Relaxed structures from a DFT study of the gas-phase reaction MoOCl4 + Si(CH3)(OSiH3)3 → MoO(CH3)Cl3 + SiCl(OSiH3)3; second reactant: a molecular model of a methyl, surface modeled: a low-k organosilicate

They can include metastable forms and fragments. Learned potentials proposed many of the starting structures.

The reactants' complex (1 C, 4 Cl, 12 H, 1 Mo, 4 O and 4 Si atoms, singlet), relaxed in ωB97X-D3(BJ):
26
pbc="F F F"
Mo -2.54 -1.491 1.299
Cl -1.673 0.148 2.647
Cl -0.945 -2.921 2.082
Cl -2.784 -2.9 -0.486
Cl -3.591 0.15 0.118
O -3.792 -1.978 2.214
C 1.575 -0.877 1.895
H 0.934 -0.818 2.782
H 2.518 -0.348 2.11
H 1.813 -1.93 1.693
Si 0.856 -0.07 0.412
O -0.594 -0.706 -0.159
Si -0.802 -0.72 -1.837
H -2.232 -0.696 -2.174
H -0.136 -1.913 -2.402
H -0.187 0.518 -2.375
O 0.649 1.519 0.651
Si -0.387 2.763 0.37
H -1.489 2.316 -0.516
H -0.938 3.248 1.657
H 0.368 3.855 -0.292
O 1.895 -0.295 -0.827
Si 2.689 0.593 -1.96
H 2.139 1.971 -2.02
H 2.524 -0.069 -3.277
H 4.129 0.65 -1.606
